Relaxed structures from a DFT study of Al on Mg's site in MgO (Fm-3m)

They can include metastable forms and reference structures, such as a clean host or a free molecule. Learned potentials proposed many of the starting structures, and made any amorphous part.

A periodic cell (AlMg79O80, charge +1), relaxed in HSE06:
160
Lattice="4.2019 8.4039 -8.4039 8.4039 8.4039 4.2019 8.4039 -8.4039 4.2019" pbc="T T T"
Mg 4.201 6.296 -6.296
O 6.297 6.308 -6.308
Mg 6.309 8.404 -6.297
O 8.415 2.088 -4.201
Mg 10.498 2.109 -4.202
O 2.1 4.202 -4.202
Mg 4.201 4.202 -4.202
O 6.301 4.202 -4.203
Mg 8.403 4.203 -4.202
O 10.518 4.191 -4.202
O 4.202 6.317 -4.213
Mg 6.304 6.301 -4.202
O 8.403 6.303 -4.205
Mg 10.504 6.307 -4.203
O 6.289 8.404 -4.215
Mg 8.404 8.404 -4.205
O 10.501 8.404 -4.206
O 8.403 10.506 -4.205
Mg 10.504 10.502 -4.203
O 10.518 12.618 -4.202
O 12.606 0 -2.235
Mg 6.302 0.001 -2.101
O 8.416 0.001 -2.114
Mg 10.498 0 -2.094
O 2.095 2.097 -2.096
Mg 4.201 2.104 -2.103
O 6.302 2.1 -2.101
Mg 8.403 2.104 -2.099
O 10.51 2.097 -2.106
Mg 12.605 2.109 -2.094
O 14.701 2.097 -2.106
O 4.2 4.203 -2.1
Mg 6.302 4.202 -2.101
O 8.405 4.203 -2.102
Mg 10.502 4.203 -2.1
O 12.605 4.191 -2.114
Mg 14.707 4.203 -2.099
O 6.302 6.305 -2.101
Mg 8.403 6.303 -2.104
O 10.503 6.303 -2.101
Mg 12.604 6.307 -2.1
O 14.706 6.303 -2.099
Mg 6.302 8.404 -2.101
O 8.4 8.404 -2.106
Mg 10.503 8.404 -2.105
O 12.601 8.404 -2.098
Mg 14.702 8.404 -2.1
O 16.819 8.404 -2.085
Mg 8.403 10.506 -2.104
O 10.503 10.506 -2.101
Mg 12.604 10.502 -2.1
O 14.706 10.506 -2.099
Mg 10.502 12.605 -2.1
O 12.605 12.618 -2.114
Mg 14.707 12.605 -2.099
Mg 6.306 -2.101 0
O 8.407 -2.101 0
Mg 10.504 -2.102 0.001
Al -0.001 0 0
O 1.966 0 0
Mg 4.224 0.001 -0.001
O 6.308 0.001 -0.003
Mg 8.406 0.001 0.001
O 10.52 0.001 -0.011
Mg 12.606 0.001 0.023
Mg 2.107 2.109 0
O 4.19 2.088 -0.001
Mg 6.306 2.102 0
O 8.407 2.102 0
Mg 10.504 2.103 0.001
O 12.606 2.088 -0.011
Mg 14.708 2.104 0
Mg 4.201 4.203 0
O 6.303 4.202 0.001
Mg 8.403 4.202 0
O 10.504 4.202 0
Mg 12.605 4.203 0
O 14.705 4.203 -0.001
Mg 16.807 4.202 0
Mg 6.3 6.301 0
O 8.403 6.317 0.011
Mg 10.505 6.302 -0.001
O 12.602 6.303 0
Mg 14.703 6.303 0
O 16.818 6.317 0.001
Mg 18.901 6.296 0
Mg 8.402 8.404 -0.022
O 10.488 8.404 0.012
Mg 12.602 8.404 0
O 14.701 8.404 0.003
Mg 16.785 8.404 0.001
O 19.042 8.404 0
Mg 10.505 10.507 -0.001
O 12.602 10.506 0
Mg 14.703 10.506 0
O 4.201 -4.201 2.101
Mg 6.301 -4.2 2.099
O 8.404 -4.213 2.114
Mg 10.506 -4.201 2.1
Mg 4.202 -2.102 2.102
O 6.302 -2.101 2.1
Mg 8.405 -2.097 2.101
O 10.506 -2.101 2.101
Mg 12.606 -2.101 2.105
O 4.19 0.001 2.085
Mg 6.307 0.001 2.1
O 8.408 0.001 2.098
Mg 10.505 0.001 2.105
O 12.608 0.001 2.106
Mg 4.202 2.103 2.102
O 6.302 2.102 2.1
Mg 8.405 2.098 2.101
O 10.506 2.102 2.101
Mg 12.606 2.102 2.105
O 14.706 2.1 2.101
O 4.201 4.202 2.101
Mg 6.301 4.202 2.099
O 8.404 4.214 2.114
Mg 10.506 4.202 2.1
O 12.604 4.202 2.102
Mg 14.706 4.202 2.101
O 16.808 4.202 2.1
O 6.307 6.308 2.107
Mg 8.403 6.296 2.094
O 10.499 6.308 2.106
Mg 12.605 6.301 2.099
O 14.706 6.305 2.101
Mg 16.807 6.301 2.103
O 18.914 6.308 2.096
Mg 10.51 8.404 2.094
O 12.592 8.404 2.115
O 8.403 8.404 2.235
O 8.403 -6.436 4.202
Mg 8.403 -4.178 4.202
O 10.491 -4.213 4.203
O 8.403 -2.098 4.202
Mg 10.505 -2.097 4.203
O 12.605 -2.101 4.206
Mg 8.403 0.001 4.202
O 10.507 0.001 4.207
Mg 12.605 0.001 4.205
O 14.72 0.001 4.215
O 8.403 2.099 4.202
Mg 10.505 2.098 4.203
O 12.605 2.102 4.206
Mg 14.704 2.104 4.202
O 16.806 2.088 4.213
Mg 8.403 4.179 4.202
O 10.491 4.214 4.203
Mg 12.605 4.202 4.202
O 14.707 4.203 4.203
Mg 16.807 4.203 4.202
Mg 10.511 6.296 4.202
O 12.594 6.317 4.201
O 8.403 6.437 4.202
Mg 12.604 -2.102 6.302
Mg 14.699 0.001 6.297
Mg 12.604 2.103 6.302
O 14.711 2.097 6.308
Mg 16.807 2.109 6.296

A periodic cell (AlMg79O80, charge +1), relaxed in DD-r2SCAN (33.3% exact exchange):
160
Lattice="4.1658 8.3316 -8.3316 8.3316 8.3316 4.1658 8.3316 -8.3316 4.1658" pbc="T T T"
O 6.243 6.254 -6.254
Mg 4.165 6.241 -6.241
Mg 8.332 6.247 -6.247
Mg 6.256 8.332 -6.242
Mg 8.332 10.416 -6.247
O 8.342 2.07 -4.165
Mg 10.406 2.091 -4.165
O 2.082 4.166 -4.165
Mg 4.165 4.166 -4.165
O 6.247 4.165 -4.167
Mg 8.331 4.166 -4.165
O 10.427 4.155 -4.166
Mg 6.25 6.246 -4.165
O 8.331 6.249 -4.169
O 4.166 6.261 -4.176
Mg 10.414 6.252 -4.166
O 6.235 8.332 -4.178
Mg 8.332 8.332 -4.168
O 10.411 8.332 -4.17
O 8.331 10.415 -4.169
Mg 10.414 10.412 -4.166
O 10.427 12.509 -4.166
O 12.497 0 -2.213
Mg 6.248 0 -2.082
O 8.344 0 -2.095
Mg 10.407 0 -2.075
O 2.077 2.078 -2.077
Mg 4.165 2.085 -2.085
O 6.248 2.081 -2.082
Mg 8.331 2.085 -2.08
O 10.419 2.078 -2.087
Mg 12.497 2.091 -2.075
O 14.575 2.078 -2.088
O 4.164 4.166 -2.082
Mg 6.248 4.166 -2.082
O 8.332 4.166 -2.083
Mg 10.412 4.167 -2.081
O 12.496 4.155 -2.095
Mg 14.581 4.167 -2.081
Mg 8.331 6.248 -2.085
O 10.412 6.248 -2.082
O 14.58 6.248 -2.081
O 6.248 6.251 -2.082
Mg 12.496 6.252 -2.082
Mg 6.248 8.332 -2.082
O 8.328 8.332 -2.087
Mg 10.413 8.332 -2.086
O 12.492 8.332 -2.08
Mg 14.576 8.332 -2.082
O 16.674 8.332 -2.067
Mg 8.331 10.415 -2.085
O 10.412 10.415 -2.082
Mg 12.496 10.412 -2.082
O 14.58 10.415 -2.081
Mg 10.412 12.496 -2.081
O 12.496 12.509 -2.095
Mg 14.581 12.496 -2.081
Mg 6.251 -2.083 0
O 8.334 -2.083 0
Mg 10.413 -2.085 0.002
Al -0.001 0 0
O 1.952 0 0
Mg 4.185 0 0
O 6.253 0 -0.003
Mg 8.334 0 0.001
O 10.429 0 -0.011
Mg 12.498 0 0.02
Mg 2.09 2.091 0
O 4.154 2.07 0
Mg 6.251 2.083 0
O 8.334 2.083 0
Mg 10.413 2.085 0.002
O 12.497 2.07 -0.011
Mg 14.582 2.085 0.001
Mg 4.165 4.166 0.001
O 6.249 4.165 0.002
Mg 8.331 4.166 0
O 10.414 4.166 0
Mg 12.497 4.166 0.001
O 14.579 4.166 -0.001
Mg 16.662 4.166 0
Mg 6.246 6.246 0
Mg 10.415 6.247 -0.001
O 12.493 6.249 0.001
Mg 14.577 6.248 0.001
Mg 18.738 6.241 0.001
O 8.33 6.261 0.012
O 16.674 6.261 0.001
Mg 8.33 8.332 -0.019
O 10.399 8.332 0.012
Mg 12.494 8.332 0
O 14.575 8.332 0.004
Mg 16.643 8.332 0.001
O 18.876 8.332 0.001
Mg 10.415 10.416 -0.001
O 12.493 10.415 0.001
Mg 14.577 10.415 0.001
O 4.165 -4.166 2.083
Mg 6.247 -4.165 2.082
O 8.331 -4.177 2.096
Mg 10.416 -4.165 2.082
O 6.248 -2.084 2.082
Mg 8.332 -2.08 2.083
O 10.415 -2.084 2.083
Mg 12.497 -2.083 2.086
O 4.154 0 2.068
Mg 6.252 0 2.083
O 8.335 0 2.081
Mg 10.415 0 2.087
O 12.5 0 2.088
O 6.248 2.084 2.082
Mg 8.332 2.08 2.083
O 10.415 2.084 2.083
Mg 12.497 2.083 2.086
O 14.58 2.081 2.083
O 4.165 4.166 2.083
Mg 6.247 4.165 2.082
O 8.331 4.177 2.096
Mg 10.416 4.165 2.082
O 12.495 4.165 2.084
Mg 14.58 4.166 2.083
O 16.664 4.165 2.083
Mg 8.331 6.241 2.076
Mg 12.497 6.246 2.081
Mg 16.662 6.246 2.086
O 6.253 6.254 2.089
O 10.408 6.254 2.088
O 14.58 6.251 2.083
O 18.751 6.254 2.078
Mg 10.421 8.332 2.076
O 12.484 8.332 2.096
O 8.331 8.332 2.214
O 8.331 -6.379 4.166
O 10.401 -4.177 4.167
Mg 8.331 -4.146 4.166
O 8.331 -2.082 4.166
Mg 10.414 -2.08 4.167
O 12.497 -2.083 4.17
Mg 8.331 0 4.166
O 10.417 0 4.171
Mg 12.496 0 4.169
O 14.592 0 4.179
O 8.331 2.082 4.166
Mg 10.414 2.08 4.167
O 12.497 2.083 4.17
Mg 14.577 2.085 4.166
O 16.662 2.07 4.177
Mg 8.331 4.146 4.166
O 10.401 4.177 4.167
Mg 12.497 4.166 4.166
O 14.58 4.166 4.168
Mg 16.663 4.166 4.166
Mg 10.421 6.241 4.166
O 12.486 6.261 4.166
O 8.331 6.379 4.166
Mg 12.496 -2.085 6.248
Mg 14.572 0 6.243
Mg 12.496 2.085 6.248
Mg 16.662 2.091 6.242
O 14.585 2.078 6.255

A periodic cell (AlMg79O80, charge +1), relaxed in r2SCAN:
160
Lattice="4.2038 8.4076 -8.4076 8.4076 8.4076 4.2038 8.4076 -8.4076 4.2038" pbc="T T T"
O 8.406 4.204 -6.305
Mg 4.203 6.298 -6.297
O 6.299 6.311 -6.31
Mg 8.407 6.304 -6.304
Mg 6.312 8.408 -6.298
Mg 8.407 10.511 -6.304
Al 12.61 0 -4.203
O 12.61 1.971 -4.203
O 8.417 2.089 -4.202
Mg 10.501 2.11 -4.203
Mg 4.202 4.204 -4.203
O 6.304 4.203 -4.204
Mg 8.406 4.204 -4.203
O 10.521 4.193 -4.203
Mg 12.61 4.225 -4.203
O 4.203 6.319 -4.214
Mg 6.307 6.303 -4.203
O 8.406 6.306 -4.206
Mg 10.508 6.309 -4.204
O 12.61 6.307 -4.203
O 6.292 8.408 -4.216
Mg 8.407 8.408 -4.205
O 10.506 8.408 -4.207
Mg 12.61 8.408 -4.203
O 8.406 10.51 -4.206
Mg 10.508 10.507 -4.204
O 12.61 10.508 -4.203
O 10.521 12.623 -4.203
Mg 12.61 12.59 -4.203
O 12.61 14.845 -4.203
O 12.611 0 -2.233
Mg 6.304 0 -2.101
O 8.419 0 -2.114
Mg 10.502 0 -2.093
O 2.095 2.097 -2.096
Mg 4.203 2.104 -2.103
O 6.304 2.1 -2.101
Mg 8.406 2.104 -2.099
O 10.514 2.097 -2.106
Mg 12.61 2.11 -2.093
O 14.707 2.097 -2.106
O 4.201 4.205 -2.1
Mg 6.304 4.204 -2.101
O 8.408 4.205 -2.102
Mg 10.506 4.205 -2.1
O 12.61 4.193 -2.114
Mg 14.713 4.205 -2.099
O 16.814 4.204 -2.101
O 6.304 6.308 -2.101
Mg 8.406 6.305 -2.104
O 10.507 6.305 -2.101
Mg 12.609 6.309 -2.101
O 14.712 6.305 -2.099
Mg 16.813 6.304 -2.102
O 8.403 8.408 -2.106
Mg 10.507 8.408 -2.105
O 12.606 8.408 -2.098
Mg 14.708 8.408 -2.1
O 16.825 8.408 -2.085
Mg 8.406 10.51 -2.104
O 10.507 10.51 -2.101
Mg 12.609 10.507 -2.101
O 14.712 10.51 -2.099
Mg 16.813 10.511 -2.102
Mg 10.506 12.61 -2.1
O 12.61 12.623 -2.114
Mg 14.713 12.61 -2.099
O 10.508 -4.204 0.001
Mg 6.308 -2.102 0.001
O 8.41 -2.102 0.001
Mg 10.507 -2.104 0.002
O 1.969 0 0.001
Mg 4.223 0 0
O 6.309 0 -0.002
Mg 8.409 0 0.002
O 10.524 0 -0.01
Mg 12.611 0 0.022
Mg 2.108 2.11 0.001
O 4.191 2.089 0
Mg 6.308 2.102 0.001
O 8.41 2.102 0.001
Mg 10.507 2.104 0.002
O 12.611 2.089 -0.01
Mg 14.714 2.104 0.001
Mg 4.203 4.204 0.001
O 6.305 4.203 0.002
Mg 8.406 4.204 0.001
O 10.508 4.204 0.001
Mg 12.61 4.204 0.001
O 14.711 4.205 0
Mg 16.814 4.204 0.001
Mg 6.302 6.304 0.001
O 8.406 6.319 0.012
Mg 10.509 6.304 0
O 12.607 6.306 0.001
Mg 14.709 6.305 0.001
O 16.825 6.319 0.002
Mg 18.908 6.298 0.001
Mg 8.406 8.408 -0.02
O 10.493 8.408 0.012
Mg 12.607 8.408 0
O 14.707 8.408 0.004
Mg 16.793 8.408 0.002
O 19.048 8.408 0.001
Mg 10.509 10.511 0
O 12.607 10.51 0.001
Mg 14.709 10.51 0.001
Mg 6.303 -4.203 2.101
O 8.407 -4.215 2.116
Mg 10.51 -4.203 2.102
O 6.304 -2.102 2.101
Mg 8.408 -2.099 2.103
O 10.51 -2.102 2.103
Mg 12.61 -2.102 2.106
O 4.191 0 2.087
Mg 6.309 0 2.102
O 8.411 0 2.1
Mg 10.509 0 2.107
O 12.613 0 2.108
Mg 14.712 0 2.103
O 6.304 2.103 2.101
Mg 8.408 2.099 2.103
O 10.51 2.103 2.103
Mg 12.61 2.102 2.106
O 14.712 2.1 2.103
Mg 6.303 4.203 2.101
O 8.407 4.215 2.116
Mg 10.51 4.203 2.102
O 12.609 4.203 2.104
Mg 14.712 4.204 2.103
O 16.815 4.203 2.102
O 6.309 6.31 2.108
Mg 8.406 6.298 2.096
O 10.503 6.311 2.108
Mg 12.61 6.304 2.101
O 14.712 6.308 2.103
Mg 16.814 6.304 2.105
O 18.921 6.311 2.098
Mg 10.515 8.408 2.095
O 12.597 8.408 2.116
O 8.406 8.408 2.235
O 10.495 -4.215 4.205
Mg 10.508 -2.099 4.206
O 12.61 -2.102 4.208
O 10.511 0 4.209
Mg 12.609 0 4.208
O 14.725 0 4.218
Mg 10.508 2.099 4.206
O 12.61 2.102 4.208
Mg 14.71 2.104 4.205
O 16.813 2.089 4.216
O 10.495 4.215 4.205
Mg 12.61 4.204 4.205
O 14.713 4.205 4.206
Mg 16.814 4.204 4.205
Mg 10.516 6.298 4.205
O 12.599 6.319 4.204
Mg 14.704 0 6.3
O 14.717 2.097 6.312
Mg 16.814 2.11 6.299
